Relaxed structures: Fm-3m Rh(111) on P-3m1 SrMg2N2(0001)

7 cells of Rh(111) on 4 of SrMg2N2(0001), with [12-3] along [11-20]; the film is strained by +1.5% and +1.5% in the plane and −0.6% along its normal. The learned potential PET-MAD placed the film on the substrate, for up to three pairs of terminations. DFT then relaxed up to 6 Å on each side of the interface, with the rest of the substrate held and the rest of the film rigid, and the same atoms of each slab alone.

The strained slab of Fm-3m Rh(111) alone (Rh42), relaxed in r2SCAN+rVV10:
42
Lattice="7.2053 0 0 -3.6027 6.24 0 0 0 24" pbc="T T F"
Rh 6.343 0.148 6.641
Rh 1.712 1.04 6.642
Rh 4.285 1.932 6.641
Rh -0.348 2.822 6.641
Rh 2.227 3.714 6.641
Rh -2.405 4.605 6.641
Rh 0.168 5.497 6.642
Rh 3.254 0.742 8.755
Rh 5.827 1.634 8.755
Rh 1.195 2.526 8.756
Rh 3.768 3.417 8.756
Rh -0.864 4.308 8.755
Rh 1.709 5.2 8.756
Rh -2.923 6.091 8.755
Rh 4.797 0.447 10.905
Rh 0.165 1.339 10.904
Rh 2.739 2.23 10.904
Rh 5.312 3.122 10.905
Rh 0.68 4.013 10.905
Rh 3.253 4.904 10.905
Rh -1.379 5.796 10.904
Rh 6.343 0.15 13.093
Rh 1.711 1.042 13.093
Rh 4.285 1.933 13.093
Rh -0.347 2.825 13.093
Rh 2.226 3.716 13.093
Rh -2.406 4.607 13.093
Rh 0.167 5.499 13.093
Rh 3.252 0.74 15.244
Rh 5.826 1.632 15.244
Rh 1.194 2.523 15.244
Rh 3.767 3.414 15.244
Rh -0.865 4.306 15.244
Rh 1.708 5.197 15.244
Rh -2.924 6.089 15.244
Rh 4.799 0.443 17.359
Rh 0.167 1.334 17.359
Rh 2.74 2.225 17.359
Rh 5.313 3.117 17.359
Rh 0.681 4.008 17.359
Rh 3.255 4.9 17.359
Rh -1.377 5.791 17.359
